Relaxed structures from a DFT study of the reaction PH3(g) + CH3* → PH2* + CH4(g) (exchange with a surface group; the molecule's H atom bonds to the surface group's C atom, and the rest of the molecule stays on the surface) at a surface Al atom on otherwise clean AlAs(110)

They can include metastable forms and reference structures, such as a clean host or a free molecule. Learned potentials proposed many of the starting structures, and made any amorphous part.

A slab (Al30As30CH19P), relaxed in r2SCAN+rVV10 with the first 24 atoms held:
81
Lattice="12.0183 0 0 0 11.331 0 0 0 25" pbc="T T F"
H 0 0.912 6
H 4.006 0.912 6
H 8.012 0.912 6
H 2.003 3.366 6.041
H 6.009 3.366 6.041
H 10.015 3.366 6.041
H 0 6.578 6
H 4.006 6.578 6
H 8.012 6.578 6
H 2.003 9.031 6.041
H 6.009 9.031 6.041
H 10.015 9.031 6.041
Al 0 0 7.29
Al 4.006 0 7.29
Al 8.012 0 7.29
As 2.003 4.249 7.29
As 6.009 4.249 7.29
As 10.015 4.249 7.29
Al 0 5.665 7.29
Al 4.006 5.665 7.29
Al 8.012 5.665 7.29
As 2.003 9.915 7.29
As 6.009 9.915 7.29
As 10.015 9.915 7.29
As -0.001 1.348 9.316
As 4.009 1.345 9.318
As 8.01 1.351 9.313
Al 2.006 2.758 9.255
Al 6.009 2.767 9.27
Al 10.013 2.764 9.269
As 0 7.012 9.316
As 4.007 7.002 9.33
As 8.011 7.01 9.321
Al 2.009 8.421 9.266
Al 6.005 8.421 9.264
Al 10.013 8.421 9.26
As 2.009 4.182 11.261
As 6.012 4.162 11.299
As 10.01 4.165 11.299
Al 4.023 5.601 11.335
Al 8.007 5.595 11.306
Al 12.01 5.588 11.292
As 2.005 9.815 11.302
As 6.014 9.812 11.298
As 10.005 9.821 11.287
Al 4.013 11.238 11.283
Al 12.015 11.237 11.277
Al 8.005 11.254 11.282
Al 2.008 2.733 13.241
As 4.027 1.362 13.281
As 8.003 1.367 13.274
As 12.003 1.367 13.271
As 0.002 7.032 13.276
As 8.007 7.006 13.334
Al 10.011 8.438 13.35
Al 6.009 2.825 13.39
Al 10.002 2.794 13.368
As 4.013 6.977 13.355
Al 2.038 8.431 13.376
Al 5.986 8.429 13.371
Al 0.001 10.851 14.807
Al 4.039 10.851 14.83
Al 8.008 10.858 14.824
Al 7.977 5.132 14.892
Al 11.854 5.411 15.074
As 2.027 4.276 15.154
Al 4.175 5.602 15.422
As 6.004 3.969 15.53
As 9.983 3.961 15.523
As 2.012 9.726 15.49
As 6.025 9.677 15.509
As 10.022 9.687 15.485
H 1.897 3.327 16.325
H 3.202 7.361 17.045
C 3.995 6.609 17.095
P 11.954 6.72 17.165
H 0.751 7.87 17.222
H 4.919 7.14 17.341
H 10.74 7.201 17.686
H 3.777 5.928 17.924
H 0.419 5.98 18.263

A slab (Al30As30CH19P), relaxed in r2SCAN+rVV10 with the first 24 atoms held:
81
Lattice="12.0183 0 0 0 11.331 0 0 0 25" pbc="T T F"
H 0 0.912 6
H 4.006 0.912 6
H 8.012 0.912 6
H 2.003 3.366 6.041
H 6.009 3.366 6.041
H 10.015 3.366 6.041
H 0 6.578 6
H 4.006 6.578 6
H 8.012 6.578 6
H 2.003 9.031 6.041
H 6.009 9.031 6.041
H 10.015 9.031 6.041
Al 0 0 7.29
Al 4.006 0 7.29
Al 8.012 0 7.29
As 2.003 4.249 7.29
As 6.009 4.249 7.29
As 10.015 4.249 7.29
Al 0 5.665 7.29
Al 4.006 5.665 7.29
Al 8.012 5.665 7.29
As 2.003 9.915 7.29
As 6.009 9.915 7.29
As 10.015 9.915 7.29
As -0.001 1.348 9.316
As 4.009 1.345 9.318
As 8.01 1.351 9.312
Al 2.006 2.758 9.255
Al 6.009 2.767 9.27
Al 10.013 2.764 9.27
As 0.001 7.012 9.316
As 4.007 7.002 9.33
As 8.011 7.01 9.321
Al 2.009 8.421 9.267
Al 6.005 8.421 9.264
Al 10.014 8.421 9.26
As 2.009 4.182 11.262
As 6.012 4.162 11.298
As 10.01 4.165 11.299
Al 4.023 5.601 11.335
Al 8.007 5.595 11.306
Al 12.01 5.588 11.292
As 2.005 9.816 11.303
As 6.014 9.812 11.297
As 10.005 9.821 11.287
Al 4.013 11.239 11.283
Al 12.015 11.237 11.278
Al 8.006 11.254 11.281
Al 2.009 2.735 13.244
As 4.027 1.361 13.282
As 8.005 1.368 13.273
As 12.005 1.367 13.272
As 0.002 7.033 13.276
As 8.007 7.005 13.335
Al 10.011 8.438 13.35
Al 6.01 2.823 13.388
Al 10.003 2.795 13.369
As 4.013 6.978 13.355
Al 2.038 8.431 13.377
Al 5.987 8.429 13.37
Al 4.037 10.849 14.831
Al 0.002 10.85 14.808
Al 8.008 10.859 14.824
Al 7.976 5.131 14.892
Al 11.853 5.412 15.073
As 2.027 4.278 15.157
Al 4.177 5.603 15.42
As 6.004 3.967 15.528
As 9.984 3.962 15.523
As 2.011 9.722 15.493
As 6.026 9.678 15.508
As 10.022 9.688 15.484
H 1.899 3.331 16.328
C 4.023 6.61 17.094
H 3.204 7.334 17.075
P 11.949 6.716 17.166
H 0.772 7.846 17.24
H 4.938 7.173 17.299
H 10.738 7.224 17.668
H 3.864 5.926 17.934
H 0.377 5.956 18.267

A slab (Al30As30CH19P), relaxed in r2SCAN+rVV10 with the first 24 atoms held:
81
Lattice="12.0183 0 0 0 11.331 0 0 0 25" pbc="T T F"
H 0 0.912 6
H 4.006 0.912 6
H 8.012 0.912 6
H 2.003 3.366 6.041
H 6.009 3.366 6.041
H 10.015 3.366 6.041
H 0 6.578 6
H 4.006 6.578 6
H 8.012 6.578 6
H 2.003 9.031 6.041
H 6.009 9.031 6.041
H 10.015 9.031 6.041
Al 0 0 7.29
Al 4.006 0 7.29
Al 8.012 0 7.29
As 2.003 4.249 7.29
As 6.009 4.249 7.29
As 10.015 4.249 7.29
Al 0 5.665 7.29
Al 4.006 5.665 7.29
Al 8.012 5.665 7.29
As 2.003 9.915 7.29
As 6.009 9.915 7.29
As 10.015 9.915 7.29
As -0.001 1.348 9.316
As 4.009 1.346 9.318
As 8.01 1.351 9.313
Al 2.006 2.758 9.255
Al 6.009 2.768 9.27
Al 10.013 2.764 9.269
As 0 7.012 9.316
As 4.007 7.001 9.33
As 8.01 7.01 9.321
Al 2.009 8.421 9.266
Al 6.004 8.421 9.264
Al 10.013 8.421 9.261
As 2.009 4.182 11.261
As 6.012 4.161 11.3
As 10.01 4.164 11.298
Al 4.023 5.601 11.336
Al 8.007 5.595 11.305
Al 12.01 5.587 11.291
As 2.005 9.816 11.302
As 6.014 9.812 11.298
As 10.004 9.822 11.287
Al 4.013 11.239 11.284
Al 12.014 11.237 11.276
Al 8.004 11.254 11.282
Al 2.007 2.733 13.243
As 4.027 1.362 13.283
As 8.003 1.366 13.276
As 12.002 1.367 13.27
As 0.002 7.032 13.274
As 8.007 7.006 13.333
Al 10.011 8.438 13.348
Al 6.009 2.825 13.392
Al 10.001 2.794 13.367
As 4.011 6.978 13.355
Al 2.037 8.432 13.375
Al 5.986 8.428 13.37
Al 4.038 10.85 14.831
Al 0.002 10.85 14.806
Al 8.009 10.855 14.825
Al 7.976 5.132 14.891
Al 11.855 5.412 15.073
As 2.026 4.275 15.156
Al 4.173 5.605 15.423
As 6.003 3.972 15.532
As 9.984 3.963 15.52
As 2.011 9.723 15.491
As 6.025 9.676 15.509
As 10.024 9.685 15.484
H 1.895 3.328 16.328
C 3.988 6.609 17.097
H 3.165 7.33 17.061
P 11.918 6.735 17.157
H 0.696 7.897 17.228
H 4.895 7.175 17.327
H 10.684 7.204 17.64
H 3.81 5.92 17.929
H 0.362 6.009 18.274

A slab (Al30As30H15P), relaxed in r2SCAN+rVV10 with the first 24 atoms held:
76
Lattice="12.0183 0 0 0 11.331 0 0 0 25" pbc="T T F"
H 0 0.912 6
H 4.006 0.912 6
H 8.012 0.912 6
H 2.003 3.366 6.041
H 6.009 3.366 6.041
H 10.015 3.366 6.041
H 0 6.578 6
H 4.006 6.578 6
H 8.012 6.578 6
H 2.003 9.031 6.041
H 6.009 9.031 6.041
H 10.015 9.031 6.041
Al 0 0 7.29
Al 4.006 0 7.29
Al 8.012 0 7.29
As 2.003 4.249 7.29
As 6.009 4.249 7.29
As 10.015 4.249 7.29
Al 0 5.665 7.29
Al 4.006 5.665 7.29
Al 8.012 5.665 7.29
As 2.003 9.915 7.29
As 6.009 9.915 7.29
As 10.015 9.915 7.29
As 4.007 1.345 9.319
As 12.017 1.344 9.319
As 8.015 1.351 9.313
Al 2.001 2.756 9.253
Al 6.011 2.761 9.268
Al 10.017 2.766 9.269
As 4.005 7.02 9.311
As 8.014 7.009 9.319
As 12.017 7.002 9.331
Al 1.993 8.425 9.269
Al 6.015 8.425 9.262
Al 10.019 8.423 9.265
As 2 4.181 11.26
As 6.013 4.163 11.299
As 10.014 4.16 11.296
Al 4.016 5.591 11.278
Al 8.019 5.594 11.303
Al 12.001 5.599 11.335
As 2 9.813 11.307
As 6.021 9.821 11.289
As 10.009 9.814 11.297
Al 4.009 11.234 11.283
Al 12.01 11.239 11.288
Al 8.017 11.258 11.286
Al 1.993 2.712 13.228
As 4.019 1.35 13.286
As 8.022 1.374 13.282
As 11.99 1.355 13.291
As 8.023 7.011 13.322
As 4.009 7.059 13.266
Al 6.015 2.784 13.367
Al 10.014 2.83 13.392
As 12.013 6.978 13.354
Al 1.957 8.445 13.396
Al 10.04 8.439 13.376
Al 6.033 8.456 13.366
Al 4.174 5.258 14.834
Al 4.003 10.824 14.83
Al 12.016 10.835 14.843
Al 8.011 10.857 14.83
Al 8.051 5.156 14.889
As 1.974 4.262 15.152
Al 11.844 5.605 15.414
As 6.041 3.973 15.54
As 10.012 3.978 15.535
As 2.003 9.683 15.524
As 6.014 9.677 15.501
As 10.005 9.687 15.503
H 2.168 3.315 16.311
P 0.254 6.74 17.426
H 10.988 7.349 17.476
H 11.842 5.599 18.165
